Relaxed structures: P6/mmm TiB2(10-12) on Immm Na2PtO2(001)

3 cells of TiB2(10-12) on 4 of Na2PtO2(001), with [10-1-1] along [100]; the film is strained by +2.0% and +0.0% in the plane and −0.1% along its normal. The learned potential PET-MAD placed the film on the substrate, for up to three pairs of terminations. DFT then relaxed up to 6 Å on each side of the interface, with the rest of the substrate held and the rest of the film rigid, and the same atoms of each slab alone.

The interface (48 B, 32 Na, 32 O, 16 Pt and 24 Ti atoms), relaxed in r2SCAN+rVV10:
152
Lattice="6.2719 0 0 0 9.0776 0 0 0 43.2" pbc="T T F"
Na 3.135 0.01 7.031
Na 6.271 0.01 7.031
Na 3.135 4.548 7.031
Na 6.271 4.548 7.031
O 0.005 2.278 7.201
O 3.141 2.278 7.201
O 0.005 6.817 7.201
O 3.141 6.817 7.201
Pt 1.572 2.269 8.501
Pt 4.708 2.269 8.501
Pt 1.572 6.808 8.501
Pt 4.708 6.808 8.501
O 0.005 2.271 9.834
O 3.141 2.271 9.834
O 0.005 6.81 9.834
O 3.141 6.81 9.834
Na 3.133 0.001 10.219
Na 6.269 0.001 10.219
Na 3.133 4.54 10.219
Na 6.269 4.54 10.219
Na 1.574 2.269 11.567
Na 4.71 2.269 11.567
Na 1.574 6.808 11.567
Na 4.71 6.808 11.567
O 1.568 0 11.921
O 4.704 0 11.921
O 1.568 4.539 11.921
O 4.704 4.539 11.921
Pt 0 0 13.246
Pt 3.136 0 13.246
Pt 0 4.539 13.246
Pt 3.136 4.539 13.246
O 1.568 0 14.571
O 4.704 0 14.571
O 1.568 4.539 14.571
O 4.704 4.539 14.571
Na 1.568 2.269 14.892
Na 4.704 2.269 14.892
Na 1.568 6.808 14.892
Na 4.704 6.808 14.892
Na 0 0 16.276
Na 3.136 0 16.276
Na 0 4.539 16.276
Na 3.136 4.539 16.276
O 0 2.269 16.597
O 3.136 2.269 16.597
O 0 6.808 16.597
O 3.136 6.808 16.597
Pt 1.568 2.269 17.922
Pt 4.704 2.269 17.922
Pt 1.568 6.808 17.922
Pt 4.704 6.808 17.922
O 0.011 2.297 19.239
O 3.124 2.297 19.239
O 0.011 6.779 19.237
O 3.123 6.778 19.236
Na 3.127 0.01 19.526
Na 6.266 0.011 19.525
Na 0.016 4.541 19.716
Na 3.118 4.54 19.713
Na 4.703 2.444 20.815
Na 4.696 6.936 20.785
Na 1.568 2.118 21.073
Na 1.565 6.649 21.072
O 1.558 8.919 21.19
O 4.69 0.253 21.305
O 1.56 4.361 21.479
O 4.707 4.778 21.592
Pt 0.009 8.704 22.488
Pt 3.103 8.697 22.492
Pt 0.014 4.085 22.821
Pt 3.11 4.095 22.802
Na 4.693 1.716 23.361
Na 4.754 6.365 23.379
O 1.55 8.062 23.568
O 1.577 3.408 23.86
O 4.692 8.556 23.862
O 4.628 3.894 24.301
Na 1.639 6.038 24.42
Na 1.544 1.181 24.476
Ti 4.653 8.446 25.884
Ti 4.661 2.533 26.036
Ti 4.675 5.25 26.015
B 0.634 8.434 26.497
B 0.628 2.389 26.556
B 0.622 5.396 26.572
B 6.181 0.871 26.775
B 6.175 6.92 26.77
B 6.225 3.89 26.896
Ti 2.23 3.892 27.346
Ti 2.221 6.915 27.332
Ti 2.219 0.875 27.358
B 4.611 0.87 27.714
B 4.613 6.919 27.711
B 4.624 3.894 27.811
B 3.855 2.375 28.201
B 3.856 5.414 28.193
B 3.849 8.431 28.151
Ti 6.22 2.373 28.729
Ti 6.222 5.416 28.724
Ti 6.213 8.431 28.699
B 2.338 2.38 29.146
B 2.34 5.408 29.14
B 2.342 8.431 29.128
B 1.579 0.864 29.596
B 1.583 3.895 29.604
B 1.58 6.921 29.59
Ti 3.962 0.865 30.038
Ti 3.962 6.922 30.036
Ti 3.96 3.894 30.052
B 0.07 0.864 30.521
B 0.072 3.894 30.527
B 0.071 6.923 30.52
B 5.583 2.379 30.969
B 5.583 5.408 30.968
B 5.581 8.432 30.962
Ti 1.688 2.381 31.431
Ti 1.688 5.407 31.431
Ti 1.688 8.433 31.431
B 4.074 2.38 31.881
B 4.074 5.406 31.881
B 4.074 8.432 31.881
B 3.312 0.868 32.333
B 3.312 3.894 32.333
B 3.312 6.919 32.333
Ti 5.694 0.867 32.802
Ti 5.694 3.893 32.802
Ti 5.694 6.919 32.802
B 1.792 0.867 33.249
B 1.792 3.893 33.249
B 1.792 6.919 33.249
B 1.019 2.381 33.705
B 1.019 5.406 33.705
B 1.019 8.432 33.705
Ti 3.458 2.379 34.129
Ti 3.458 5.405 34.129
Ti 3.458 8.431 34.129
B 5.775 2.381 34.694
B 5.775 5.406 34.694
B 5.775 8.432 34.694
B 5.01 0.867 35.117
B 5.01 3.893 35.117
B 5.01 6.919 35.117
Ti 1.189 0.866 35.526
Ti 1.189 3.892 35.526
Ti 1.189 6.918 35.526
B 3.418 0.868 35.92
B 3.418 3.893 35.92
B 3.418 6.919 35.92
B 2.641 2.38 36.212
B 2.641 5.405 36.212
B 2.641 8.431 36.212

The strained slab of P6/mmm TiB2(10-12) alone (48 B and 24 Ti atoms), relaxed in r2SCAN+rVV10:
72
Lattice="6.2719 0 0 0 9.0776 0 0 0 24" pbc="T T F"
Ti 4.597 2.372 6.933
Ti 4.597 5.398 6.933
Ti 4.597 8.424 6.933
B 0.609 2.373 7.363
B 0.609 5.398 7.362
B 0.609 8.424 7.363
B 6.171 0.859 7.633
B 6.171 3.885 7.633
B 6.171 6.911 7.633
Ti 2.208 0.859 8.193
Ti 2.209 3.885 8.193
Ti 2.209 6.911 8.193
B 4.602 0.859 8.624
B 4.602 3.885 8.624
B 4.602 6.911 8.624
B 3.834 2.372 9.07
B 3.834 5.398 9.07
B 3.834 8.424 9.07
Ti 6.21 2.372 9.579
Ti 6.21 5.398 9.579
Ti 6.21 8.424 9.579
B 2.318 2.372 10.005
B 2.318 5.398 10.005
B 2.318 8.424 10.005
B 1.562 0.859 10.463
B 1.562 3.885 10.463
B 1.562 6.911 10.463
Ti 3.945 0.859 10.912
Ti 3.945 3.885 10.912
Ti 3.945 6.911 10.912
B 0.057 0.859 11.39
B 0.057 3.885 11.39
B 0.057 6.911 11.39
B 5.569 2.372 11.834
B 5.569 5.398 11.834
B 5.569 8.424 11.834
Ti 1.672 2.373 12.299
Ti 1.672 5.398 12.299
Ti 1.672 8.424 12.299
B 4.059 2.372 12.749
B 4.059 5.398 12.749
B 4.059 8.424 12.749
B 3.297 0.859 13.202
B 3.297 3.885 13.202
B 3.297 6.911 13.202
Ti 5.678 0.859 13.671
Ti 5.678 3.885 13.671
Ti 5.678 6.911 13.671
B 1.777 0.859 14.117
B 1.777 3.885 14.117
B 1.777 6.911 14.117
B 1.004 2.372 14.573
B 1.004 5.398 14.573
B 1.004 8.424 14.573
Ti 3.443 2.37 14.997
Ti 3.443 5.396 14.997
Ti 3.443 8.422 14.997
B 5.76 2.372 15.562
B 5.76 5.398 15.562
B 5.76 8.424 15.562
B 4.995 0.858 15.985
B 4.995 3.884 15.985
B 4.995 6.91 15.985
Ti 1.174 0.858 16.395
Ti 1.174 3.884 16.395
Ti 1.174 6.91 16.395
B 3.403 0.859 16.788
B 3.403 3.885 16.788
B 3.403 6.911 16.788
B 2.626 2.371 17.08
B 2.626 5.397 17.08
B 2.626 8.423 17.08

The interface (48 B, 32 Na, 32 O, 16 Pt and 24 Ti atoms), relaxed in r2SCAN+rVV10:
152
Lattice="6.2719 0 0 0 9.0776 0 0 0 43.2" pbc="T T F"
Na 3.135 0.01 6.827
Na 6.271 0.01 6.827
Na 3.135 4.548 6.827
Na 6.271 4.548 6.827
O 0.005 2.278 6.998
O 3.141 2.278 6.998
O 0.005 6.817 6.998
O 3.141 6.817 6.998
Pt 1.572 2.269 8.298
Pt 4.708 2.269 8.298
Pt 1.572 6.808 8.298
Pt 4.708 6.808 8.298
O 0.005 2.271 9.63
O 3.141 2.271 9.63
O 0.005 6.81 9.63
O 3.141 6.81 9.63
Na 3.133 0.001 10.015
Na 6.269 0.001 10.015
Na 3.133 4.54 10.015
Na 6.269 4.54 10.015
Na 1.574 2.269 11.363
Na 4.71 2.269 11.363
Na 1.574 6.808 11.363
Na 4.71 6.808 11.363
O 1.568 0 11.718
O 4.704 0 11.718
O 1.568 4.539 11.718
O 4.704 4.539 11.718
Pt 0 0 13.043
Pt 3.136 0 13.043
Pt 0 4.539 13.043
Pt 3.136 4.539 13.043
O 1.568 0 14.367
O 4.704 0 14.367
O 1.568 4.539 14.367
O 4.704 4.539 14.367
Na 1.568 2.269 14.689
Na 4.704 2.269 14.689
Na 1.568 6.808 14.689
Na 4.704 6.808 14.689
Na 0 0 16.072
Na 3.136 0 16.072
Na 0 4.539 16.072
Na 3.136 4.539 16.072
O 0 2.269 16.394
O 3.136 2.269 16.394
O 0 6.808 16.394
O 3.136 6.808 16.394
Pt 1.568 2.269 17.718
Pt 4.704 2.269 17.718
Pt 1.568 6.808 17.718
Pt 4.704 6.808 17.718
O 0.002 2.269 19.032
O 3.133 2.269 19.031
O 0.001 6.808 19.032
O 3.135 6.808 19.031
Na 3.121 0 19.344
Na 3.121 4.539 19.343
Na 6.268 4.539 19.349
Na 6.268 0 19.35
Na 4.706 2.274 20.719
Na 4.708 6.812 20.737
Na 1.562 2.264 20.797
Na 1.565 6.803 20.78
O 1.564 4.534 21.044
O 1.563 9.07 21.044
O 4.677 0.01 21.063
O 4.677 4.543 21.06
Pt 3.112 4.526 22.373
Pt 6.258 4.529 22.357
Pt 3.111 9.072 22.374
Pt 6.257 9.068 22.359
O 1.534 4.507 23.617
O 4.713 4.525 23.643
O 1.535 9.047 23.618
O 4.711 9.071 23.645
Na 4.376 2.261 23.856
Na 4.249 6.799 23.94
Na 1.161 6.77 24.321
Na 1.235 2.251 24.492
B 3.303 2.318 26.278
B 3.298 5.358 26.284
B 3.299 8.36 26.286
B 2.533 0.806 26.56
B 2.533 3.832 26.556
B 2.53 6.859 26.576
Ti 4.779 0.785 26.927
Ti 4.78 3.853 26.916
Ti 4.768 6.86 27.018
B 0.938 0.806 27.327
B 0.94 3.833 27.329
B 0.918 6.859 27.312
B 0.176 2.32 27.754
B 0.171 5.344 27.77
B 0.17 8.373 27.772
Ti 2.516 2.32 28.347
Ti 2.504 5.341 28.345
Ti 2.503 8.375 28.345
B 4.941 2.32 28.736
B 4.939 5.342 28.76
B 4.939 8.374 28.762
B 4.168 0.81 29.209
B 4.168 3.83 29.206
B 4.165 6.858 29.228
Ti 0.267 0.809 29.654
Ti 0.267 3.83 29.653
Ti 0.267 6.858 29.658
B 2.645 0.808 30.134
B 2.646 3.831 30.134
B 2.642 6.858 30.139
B 1.882 2.32 30.583
B 1.882 5.345 30.584
B 1.882 8.373 30.584
Ti 4.27 2.32 31.038
Ti 4.268 5.342 31.04
Ti 4.268 8.375 31.041
B 0.374 2.32 31.504
B 0.374 5.345 31.504
B 0.374 8.371 31.504
B 5.889 0.807 31.95
B 5.889 3.833 31.95
B 5.889 6.859 31.95
Ti 1.995 0.807 32.413
Ti 1.995 3.833 32.413
Ti 1.995 6.859 32.413
B 4.377 0.807 32.877
B 4.377 3.833 32.877
B 4.377 6.858 32.877
B 3.611 2.32 33.315
B 3.611 5.346 33.315
B 3.611 8.372 33.315
Ti 5.999 2.319 33.748
Ti 5.999 5.345 33.748
Ti 5.999 8.371 33.748
B 2.099 2.319 34.256
B 2.099 5.345 34.256
B 2.099 8.371 34.256
B 1.33 0.807 34.705
B 1.33 3.833 34.705
B 1.33 6.859 34.705
Ti 3.75 0.806 35.147
Ti 3.75 3.832 35.147
Ti 3.75 6.857 35.147
B 6.053 0.807 35.726
B 6.053 3.833 35.726
B 6.053 6.859 35.726
B 5.316 2.319 35.973
B 5.316 5.345 35.973
B 5.316 8.371 35.973
Ti 1.391 2.321 36.423
Ti 1.391 5.346 36.423
Ti 1.391 8.372 36.423

The strained slab of P6/mmm TiB2(10-12) alone (48 B and 24 Ti atoms), relaxed in r2SCAN+rVV10:
72
Lattice="6.2719 0 0 0 9.0776 0 0 0 24" pbc="T T F"
B 3.303 2.321 6.924
B 3.303 5.346 6.924
B 3.303 8.372 6.924
B 2.542 0.808 7.227
B 2.542 3.833 7.227
B 2.542 6.859 7.227
Ti 4.777 0.808 7.592
Ti 4.777 3.833 7.592
Ti 4.777 6.859 7.592
B 0.939 0.808 8.011
B 0.939 3.833 8.011
B 0.939 6.859 8.011
B 0.17 2.321 8.426
B 0.17 5.346 8.426
B 0.17 8.372 8.426
Ti 2.502 2.321 8.992
Ti 2.502 5.346 8.992
Ti 2.502 8.372 8.992
B 4.933 2.321 9.404
B 4.933 5.346 9.404
B 4.933 8.372 9.404
B 4.164 0.808 9.868
B 4.164 3.833 9.868
B 4.164 6.859 9.868
Ti 0.263 0.808 10.313
Ti 0.263 3.833 10.313
Ti 0.263 6.859 10.313
B 2.642 0.808 10.79
B 2.642 3.833 10.79
B 2.642 6.859 10.79
B 1.88 2.321 11.238
B 1.88 5.346 11.238
B 1.88 8.372 11.238
Ti 4.265 2.321 11.695
Ti 4.265 5.346 11.695
Ti 4.265 8.372 11.695
B 0.37 2.32 12.16
B 0.37 5.346 12.16
B 0.37 8.372 12.16
B 5.886 0.808 12.606
B 5.886 3.833 12.606
B 5.886 6.859 12.606
Ti 1.991 0.808 13.069
Ti 1.991 3.834 13.069
Ti 1.991 6.86 13.069
B 4.373 0.808 13.533
B 4.373 3.833 13.533
B 4.373 6.859 13.533
B 3.607 2.321 13.971
B 3.607 5.347 13.971
B 3.607 8.373 13.971
Ti 5.995 2.32 14.404
Ti 5.995 5.346 14.404
Ti 5.995 8.372 14.404
B 2.095 2.32 14.912
B 2.095 5.346 14.912
B 2.095 8.372 14.912
B 1.326 0.808 15.361
B 1.326 3.833 15.361
B 1.326 6.859 15.361
Ti 3.747 0.806 15.803
Ti 3.747 3.832 15.803
Ti 3.747 6.858 15.803
B 6.049 0.808 16.382
B 6.049 3.834 16.382
B 6.049 6.86 16.382
B 5.312 2.32 16.629
B 5.312 5.346 16.629
B 5.312 8.372 16.629
Ti 1.387 2.321 17.079
Ti 1.387 5.347 17.079
Ti 1.387 8.373 17.079
